Relaxed structures from a DFT study of CHNH2 adsorbed on Ru(0001)

They can include metastable forms and reference structures, such as a clean host or a free molecule. Learned potentials proposed many of the starting structures, and made any amorphous part.

A slab (CH3NRu64), relaxed in rev-vdW-DF2 with the first 32 atoms held:
69
Lattice="10.8425 0 0 -5.4212 9.3898 0 0 0 22.5" pbc="T T F"
Ru 0 1.565 6
Ru 2.711 1.565 6
Ru 5.421 1.565 6
Ru 8.132 1.565 6
Ru -1.355 3.912 6
Ru 1.355 3.912 6
Ru 4.066 3.912 6
Ru 6.777 3.912 6
Ru -2.711 6.26 6
Ru 0 6.26 6
Ru 2.711 6.26 6
Ru 5.421 6.26 6
Ru -4.066 8.607 6
Ru -1.355 8.607 6
Ru 1.355 8.607 6
Ru 4.066 8.607 6
Ru 1.355 0.783 8.138
Ru 4.066 0.783 8.138
Ru 6.777 0.783 8.138
Ru 9.487 0.783 8.138
Ru 0 3.13 8.138
Ru 2.711 3.13 8.138
Ru 5.421 3.13 8.138
Ru 8.132 3.13 8.138
Ru -1.355 5.477 8.138
Ru 1.355 5.477 8.138
Ru 4.066 5.477 8.138
Ru 6.777 5.477 8.138
Ru -2.711 7.825 8.138
Ru 0 7.825 8.138
Ru 2.711 7.825 8.138
Ru 5.421 7.825 8.138
Ru 0.008 1.564 10.267
Ru 2.718 1.565 10.27
Ru 5.425 1.564 10.271
Ru 8.137 1.564 10.268
Ru -1.347 3.908 10.274
Ru 1.364 3.904 10.252
Ru 4.072 3.899 10.26
Ru 6.781 3.907 10.254
Ru -2.701 6.257 10.268
Ru 0.002 6.258 10.27
Ru 2.715 6.259 10.268
Ru 5.431 6.259 10.269
Ru -4.061 8.601 10.272
Ru -1.348 8.593 10.272
Ru 1.364 8.601 10.272
Ru 4.073 8.604 10.263
Ru 4.069 0.737 12.322
Ru 1.353 0.781 12.334
Ru 6.785 0.782 12.333
Ru 9.489 0.782 12.332
Ru 0.033 3.132 12.332
Ru 8.105 3.127 12.332
Ru -1.354 5.463 12.334
Ru 1.333 5.492 12.32
Ru 6.812 5.494 12.322
Ru -2.716 7.813 12.332
Ru 0.012 7.813 12.333
Ru 2.709 7.838 12.329
Ru 5.428 7.839 12.328
Ru 2.698 3.092 12.417
Ru 5.437 3.091 12.414
Ru 4.068 5.501 12.361
C 4.071 3.39 13.956
N 4.071 4.799 14.393
H 4.07 2.668 14.791
H 3.23 5.067 14.919
H 4.909 5.068 14.923

A slab (CH3NRu64), relaxed in rev-vdW-DF2 with the first 32 atoms held:
69
Lattice="10.8425 0 0 -5.4212 9.3898 0 0 0 22.5" pbc="T T F"
Ru 0 1.565 6
Ru 2.711 1.565 6
Ru 5.421 1.565 6
Ru 8.132 1.565 6
Ru -1.355 3.912 6
Ru 1.355 3.912 6
Ru 4.066 3.912 6
Ru 6.777 3.912 6
Ru -2.711 6.26 6
Ru 0 6.26 6
Ru 2.711 6.26 6
Ru 5.421 6.26 6
Ru -4.066 8.607 6
Ru -1.355 8.607 6
Ru 1.355 8.607 6
Ru 4.066 8.607 6
Ru 1.355 0.783 8.138
Ru 4.066 0.783 8.138
Ru 6.777 0.783 8.138
Ru 9.487 0.783 8.138
Ru 0 3.13 8.138
Ru 2.711 3.13 8.138
Ru 5.421 3.13 8.138
Ru 8.132 3.13 8.138
Ru -1.355 5.477 8.138
Ru 1.355 5.477 8.138
Ru 4.066 5.477 8.138
Ru 6.777 5.477 8.138
Ru -2.711 7.825 8.138
Ru 0 7.825 8.138
Ru 2.711 7.825 8.138
Ru 5.421 7.825 8.138
Ru 5.42 1.553 10.236
Ru 0.008 1.562 10.271
Ru 2.727 1.552 10.268
Ru 8.135 1.558 10.281
Ru -1.35 3.907 10.27
Ru 1.359 3.913 10.267
Ru 4.077 3.908 10.281
Ru 6.784 3.911 10.27
Ru 0.01 6.249 10.271
Ru -2.707 6.257 10.274
Ru 2.721 6.258 10.277
Ru 5.431 6.256 10.264
Ru -4.059 8.604 10.266
Ru -1.35 8.608 10.261
Ru 1.36 8.604 10.276
Ru 4.075 8.603 10.266
Ru 1.378 0.785 12.333
Ru 9.5 0.783 12.331
Ru 0 3.119 12.33
Ru 2.672 3.151 12.318
Ru 8.179 3.154 12.328
Ru -1.359 5.474 12.329
Ru 1.372 5.474 12.332
Ru 4.062 5.495 12.329
Ru 6.79 5.489 12.331
Ru -2.703 7.838 12.337
Ru -0.004 7.772 12.324
Ru 2.714 7.821 12.328
Ru 5.425 7.821 12.332
Ru 3.999 0.736 12.423
Ru 6.843 0.766 12.375
Ru 5.432 3.185 12.4
C 5.355 1.468 13.732
H 6.215 0.778 14.171
N 5.26 2.66 14.513
H 4.346 2.87 14.921
H 6.049 2.899 15.121

A slab (CH3NRu64), relaxed in rev-vdW-DF2 with the first 32 atoms held:
69
Lattice="10.8425 0 0 -5.4212 9.3898 0 0 0 22.5" pbc="T T F"
Ru 0 1.565 6
Ru 2.711 1.565 6
Ru 5.421 1.565 6
Ru 8.132 1.565 6
Ru -1.355 3.912 6
Ru 1.355 3.912 6
Ru 4.066 3.912 6
Ru 6.777 3.912 6
Ru -2.711 6.26 6
Ru 0 6.26 6
Ru 2.711 6.26 6
Ru 5.421 6.26 6
Ru -4.066 8.607 6
Ru -1.355 8.607 6
Ru 1.355 8.607 6
Ru 4.066 8.607 6
Ru 1.355 0.783 8.138
Ru 4.066 0.783 8.138
Ru 6.777 0.783 8.138
Ru 9.487 0.783 8.138
Ru 0 3.13 8.138
Ru 2.711 3.13 8.138
Ru 5.421 3.13 8.138
Ru 8.132 3.13 8.138
Ru -1.355 5.477 8.138
Ru 1.355 5.477 8.138
Ru 4.066 5.477 8.138
Ru 6.777 5.477 8.138
Ru -2.711 7.825 8.138
Ru 0 7.825 8.138
Ru 2.711 7.825 8.138
Ru 5.421 7.825 8.138
Ru -4.046 8.598 10.237
Ru 0.011 1.562 10.279
Ru 2.716 1.561 10.274
Ru 5.431 1.565 10.27
Ru 8.138 1.561 10.27
Ru -1.349 3.906 10.27
Ru 1.361 3.91 10.265
Ru 4.068 3.91 10.277
Ru 6.781 3.905 10.266
Ru -2.706 6.267 10.269
Ru 0.006 6.256 10.267
Ru 2.716 6.259 10.263
Ru 5.425 6.26 10.28
Ru -1.353 8.603 10.263
Ru 1.365 8.601 10.275
Ru 4.07 8.603 10.271
Ru 4.116 0.801 12.324
Ru 6.782 0.774 12.329
Ru 9.451 0.803 12.326
Ru -0.002 3.133 12.332
Ru 2.713 3.131 12.33
Ru 5.421 3.138 12.33
Ru 8.142 3.131 12.329
Ru 6.78 5.423 12.32
Ru -1.365 5.489 12.331
Ru 1.36 5.477 12.331
Ru 4.056 5.459 12.33
Ru -0.012 7.82 12.334
Ru 2.699 7.824 12.332
Ru 1.34 0.848 12.377
Ru -2.638 7.785 12.42
Ru 5.372 7.801 12.403
C -3.944 8.592 13.734
H 1.641 0.288 14.176
N 5.914 7.911 14.515
H 6.189 7.015 14.921
H 5.316 8.474 15.127

A slab (CH3NRu64), relaxed in rev-vdW-DF2 with the first 32 atoms held:
69
Lattice="10.8425 0 0 -5.4212 9.3898 0 0 0 22.5" pbc="T T F"
Ru 0 1.565 6
Ru 2.711 1.565 6
Ru 5.421 1.565 6
Ru 8.132 1.565 6
Ru -1.355 3.912 6
Ru 1.355 3.912 6
Ru 4.066 3.912 6
Ru 6.777 3.912 6
Ru -2.711 6.26 6
Ru 0 6.26 6
Ru 2.711 6.26 6
Ru 5.421 6.26 6
Ru -4.066 8.607 6
Ru -1.355 8.607 6
Ru 1.355 8.607 6
Ru 4.066 8.607 6
Ru 1.355 0.783 8.138
Ru 4.066 0.783 8.138
Ru 6.777 0.783 8.138
Ru 9.487 0.783 8.138
Ru 0 3.13 8.138
Ru 2.711 3.13 8.138
Ru 5.421 3.13 8.138
Ru 8.132 3.13 8.138
Ru -1.355 5.477 8.138
Ru 1.355 5.477 8.138
Ru 4.066 5.477 8.138
Ru 6.777 5.477 8.138
Ru -2.711 7.825 8.138
Ru 0 7.825 8.138
Ru 2.711 7.825 8.138
Ru 5.421 7.825 8.138
Ru 2.729 6.266 10.236
Ru 0 1.557 10.274
Ru 2.715 1.563 10.269
Ru 5.424 1.56 10.266
Ru 8.139 1.564 10.267
Ru -1.349 3.901 10.264
Ru 1.369 3.912 10.268
Ru 4.067 3.913 10.27
Ru 6.789 3.91 10.266
Ru -2.714 6.255 10.27
Ru 0.014 6.251 10.272
Ru 5.43 6.25 10.277
Ru -4.056 8.608 10.276
Ru -1.348 8.597 10.266
Ru 1.361 8.596 10.267
Ru 4.071 8.607 10.272
Ru 1.352 0.785 12.326
Ru 4.063 0.77 12.33
Ru 6.773 0.784 12.328
Ru 9.474 0.767 12.333
Ru 2.751 3.11 12.331
Ru 5.426 3.128 12.329
Ru 8.097 3.101 12.331
Ru 4.048 5.472 12.327
Ru 6.756 5.47 12.332
Ru -2.722 7.835 12.324
Ru 2.7 7.814 12.326
Ru 5.425 7.823 12.332
Ru 0.015 7.875 12.325
Ru 0.009 3.081 12.371
Ru -1.386 5.487 12.408
Ru 1.36 5.465 12.414
C 0.155 4.765 13.871
H 0.263 3.733 14.34
N -0.884 5.498 14.523
H -0.643 6.436 14.849
H -1.495 4.989 15.17
